Relaxed surfaces of Y4AlN3 (P63/mmc)

Miller indices refer to the conventional cell with roughly a = 3.5 Å, c = 26.7 Å. A slab's termination, or an adsorbate's site, needn't be the most stable one. Unless it was free, the lattice is the bulk crystal's, which may come from another functional.

A (21-30) slab (18 Al, 54 N and 72 Y atoms), relaxed in r2SCAN with the first 58 atoms held:
144
Lattice="9.2019 0 0 0 26.6781 0 0 0 27.4434" pbc="T T F"
Y 3.944 1.379 11.824
Al 3.944 6.67 11.824
Y 3.944 11.96 11.824
N 3.944 16.216 11.824
N 3.944 23.802 11.824
N 5.916 2.876 12.204
N 5.916 10.463 12.204
Y 5.916 14.718 12.204
Al 5.916 20.009 12.204
Y 5.916 25.299 12.204
N 7.887 0 12.583
Y 7.887 4.149 12.583
Y 7.887 9.19 12.583
N 7.887 13.339 12.583
Y 7.887 17.488 12.583
Y 7.887 22.529 12.583
Y 0.657 1.379 12.963
Al 0.657 6.67 12.963
Y 0.657 11.96 12.963
N 0.657 16.216 12.963
N 0.657 23.802 12.963
N 2.629 2.876 13.342
N 2.629 10.463 13.342
Y 2.629 14.718 13.342
Al 2.629 20.009 13.342
Y 2.629 25.299 13.342
N 4.601 0 13.722
Y 4.601 4.149 13.722
Y 4.601 9.19 13.722
N 4.601 13.339 13.722
Y 4.601 17.488 13.722
Y 4.601 22.529 13.722
Y 6.573 1.379 14.101
Al 6.573 6.67 14.101
Y 6.573 11.96 14.101
N 6.573 16.216 14.101
N 6.573 23.802 14.101
N 8.545 2.876 14.481
N 8.545 10.463 14.481
Y 8.545 14.718 14.481
Al 8.545 20.009 14.481
Y 8.545 25.299 14.481
N 1.315 0 14.86
Y 1.315 4.149 14.86
Y 1.315 9.19 14.86
N 1.315 13.339 14.86
Y 1.315 17.488 14.86
Y 1.315 22.529 14.86
Y 3.286 1.379 15.24
Al 3.286 6.67 15.24
Y 3.286 11.96 15.24
N 3.286 16.216 15.24
N 3.286 23.802 15.24
N 5.258 2.876 15.619
N 5.258 10.463 15.619
Y 5.258 14.718 15.619
Al 5.258 20.009 15.619
Y 5.258 25.299 15.619
Y 2.865 17.432 8.13
Y 2.865 22.585 8.13
N 4.59 16.185 8.65
N 4.59 23.832 8.65
Y 6.575 14.59 8.92
Y 6.575 25.427 8.92
Y 8.776 17.404 9.101
Y 8.776 22.613 9.101
Al 1.132 20.009 9.275
N 8.477 0.095 9.403
N 8.477 13.244 9.403
N 1.494 16.32 9.567
N 1.494 23.697 9.567
Y 1.187 1.475 9.698
Y 1.187 11.864 9.698
Y 3.39 14.821 10.025
Y 3.39 25.197 10.025
Al 7.51 20.009 10.107
N 3.185 2.932 10.184
N 3.185 10.407 10.184
Al 3.629 20.009 10.207
Y 5.023 4.118 10.32
Y 5.023 9.221 10.32
Y 5.433 17.504 10.259
Y 5.433 22.514 10.259
N 5.347 13.454 10.36
N 5.347 26.563 10.36
N 7.344 16.136 10.503
N 7.344 23.881 10.503
Y 7.263 1.34 10.796
Y 7.263 11.999 10.796
Y 0.053 14.718 11.001
Y 0.053 25.299 11.001
N 0.045 2.753 11.147
N 0.045 10.586 11.147
N 1.983 0.033 11.332
N 1.983 13.306 11.332
Y 1.89 4.163 11.444
Al 6.568 6.67 11.409
Y 1.89 9.176 11.444
Y 2.032 17.54 11.454
Y 2.032 22.477 11.454
Al 0.29 20.009 11.935
Al 8.911 6.67 15.508
Y 7.17 4.201 15.989
Y 7.17 9.138 15.989
Y 7.312 17.502 16
Al 2.634 20.009 16.034
Y 7.312 22.515 16
N 7.219 13.372 16.111
N 7.219 26.645 16.111
N 9.157 16.092 16.297
N 9.157 23.925 16.297
Y 9.148 1.379 16.443
Y 9.148 11.96 16.443
Y 1.938 14.679 16.648
Y 1.938 25.338 16.648
N 1.858 2.797 16.94
N 1.858 10.542 16.94
N 3.855 0.115 17.083
N 3.855 13.224 17.083
Y 4.179 17.457 17.123
Y 4.179 22.56 17.123
Y 3.769 4.165 17.184
Al 5.573 6.67 17.236
Y 3.769 9.174 17.184
Al 1.692 6.67 17.336
N 6.017 16.271 17.26
N 6.017 23.746 17.26
Y 5.812 1.482 17.418
Y 5.812 11.858 17.418
Y 8.015 14.814 17.745
Y 8.015 25.203 17.745
N 7.708 2.981 17.876
N 7.708 10.358 17.876
N 0.725 13.434 18.04
N 0.725 26.583 18.04
Al 8.07 6.67 18.169
Y 0.426 4.065 18.342
Y 0.426 9.274 18.342
Y 2.627 1.251 18.523
Y 2.627 12.088 18.523
N 4.612 2.846 18.794
N 4.612 10.493 18.794
Y 6.337 4.093 19.313
Y 6.337 9.246 19.313

A (1 1 -2 20) slab (20 Al, 60 N and 80 Y atoms), relaxed in r2SCAN with the first 64 atoms held:
160
Lattice="6.0241 0 0 0 43.8334 0 0 0 25.1567" pbc="T T F"
N 4.016 0.849 10.825
N 2.008 22.765 10.825
Y 3.012 20.611 10.874
Y 3.012 42.528 10.874
Y 5.02 3.14 10.955
N 0 5.359 10.991
Y 1.004 7.578 11.026
Al 1.004 16.317 10.991
Y 1.004 25.057 10.955
N 0 27.276 10.991
Y 5.02 29.495 11.026
Al 5.02 38.234 10.991
Y 3.012 12.023 11.107
Y 3.012 33.94 11.107
N 2.008 9.869 11.156
N 4.016 31.786 11.156
Y 0 19.231 11.933
N 5.02 21.385 11.884
Y 0 41.148 11.933
N 1.004 43.302 11.884
Y 2.008 1.76 12.013
N 3.012 3.979 12.049
Al 4.016 14.937 12.049
Y 4.016 23.677 12.013
N 3.012 25.896 12.049
Al 2.008 36.854 12.049
Y 4.016 6.198 12.085
Y 2.008 28.115 12.085
N 5.02 8.489 12.215
Y 0 10.644 12.166
N 1.004 30.406 12.215
Y 0 32.56 12.166
N 2.008 20.006 12.942
N 4.016 41.922 12.942
Y 3.012 17.851 12.991
Y 3.012 39.768 12.991
Y 5.02 0.38 13.072
N 0 2.599 13.108
Y 1.004 4.818 13.143
Al 1.004 13.558 13.108
Y 1.004 22.297 13.072
N 0 24.516 13.108
Y 5.02 26.735 13.143
Al 5.02 35.474 13.108
Y 3.012 9.264 13.224
Y 3.012 31.18 13.224
N 2.008 7.11 13.273
N 4.016 29.026 13.273
Y 0 16.472 14.049
N 5.02 18.626 14
Y 0 38.388 14.049
N 1.004 40.542 14
Y 4.016 20.917 14.13
Y 2.008 42.834 14.13
N 3.012 1.219 14.166
Y 4.016 3.438 14.202
Al 4.016 12.178 14.166
N 3.012 23.136 14.166
Y 2.008 25.355 14.202
Al 2.008 34.094 14.166
N 5.02 5.73 14.332
Y 0 7.884 14.283
N 1.004 27.646 14.332
Y 0 29.801 14.283
Y 0.021 3.091 7.68
Y 6.003 25.008 7.68
Y 5.639 16.104 7.815
Y 0.385 38.021 7.815
N 0.87 5.096 7.87
Y 1.855 7.314 7.853
Y 3.767 11.733 7.93
N 5.154 27.013 7.87
Y 4.169 29.231 7.853
Y 2.257 33.65 7.93
N 2.851 9.596 7.978
N 3.173 31.512 7.978
N 4.77 14.099 8.116
N 1.254 36.016 8.116
Y 3.096 1.552 8.747
Y 2.928 23.469 8.747
N 4.147 3.538 8.795
Al 5.291 19.155 8.819
N 1.877 25.455 8.795
Al 0.733 41.072 8.819
Y 5.084 5.886 8.948
Y 0.94 27.803 8.948
N 0.1 8.066 8.953
Y 1.027 10.283 9.028
Y 2.857 14.772 9.014
N 5.924 29.982 8.953
Y 4.997 32.199 9.028
Y 3.167 36.688 9.014
N 2.054 12.555 9.104
Al 1.72 18.13 9.128
N 3.97 34.471 9.104
Al 4.304 40.047 9.128
N 1.072 2.243 9.636
N 4.952 24.16 9.636
Y 0.036 0.12 9.803
Y 2.056 4.542 9.829
N 2.998 6.757 9.79
Y 5.988 22.037 9.803
Y 3.968 26.459 9.829
N 3.026 28.674 9.79
Y 4.033 8.954 9.86
N 4.965 11.259 9.898
Y 5.968 13.4 9.903
Y 1.991 30.871 9.86
N 1.059 33.176 9.898
Y 0.056 35.317 9.903
Al 4.203 17.233 10.31
Al 1.821 39.15 10.31
Al 1.191 11.262 14.847
Al 4.833 33.178 14.847
Y 0.956 2.036 15.328
Y 2.956 15.095 15.253
N 1.953 17.236 15.259
Y 1.021 19.541 15.297
Y 5.068 23.953 15.328
Y 3.068 37.011 15.253
N 4.071 39.152 15.259
Y 5.003 41.458 15.297
Y 2.976 6.458 15.354
N 6.01 21.738 15.367
Y 3.048 28.375 15.354
N 0.014 43.654 15.367
N 1.94 4.335 15.521
N 4.084 26.252 15.521
Al 4.733 10.365 16.029
Al 1.292 32.281 16.029
Y 5.869 13.723 16.142
N 5.066 15.94 16.053
Y 4.039 18.212 16.128
Y 0.155 35.64 16.142
N 0.958 37.857 16.053
Y 1.985 40.129 16.128
Y 3.952 0.692 16.208
N 3.112 20.429 16.203
Y 2.072 22.609 16.208
N 2.912 42.346 16.203
Al 2.279 9.34 16.338
Al 3.745 31.256 16.338
N 4.889 3.04 16.362
Y 5.94 5.026 16.41
N 1.135 24.957 16.362
Y 0.084 26.943 16.41
N 1.758 14.396 17.041
N 4.266 36.312 17.041
Y 0.755 16.762 17.227
N 5.863 18.899 17.179
Y 5.269 38.679 17.227
N 0.161 40.816 17.179
N 2.142 1.482 17.287
Y 2.627 12.391 17.342
Y 4.867 21.181 17.304
N 3.882 23.399 17.287
Y 3.397 34.307 17.342
Y 1.157 43.098 17.304
Y 2.991 3.487 17.477
Y 3.033 25.404 17.477
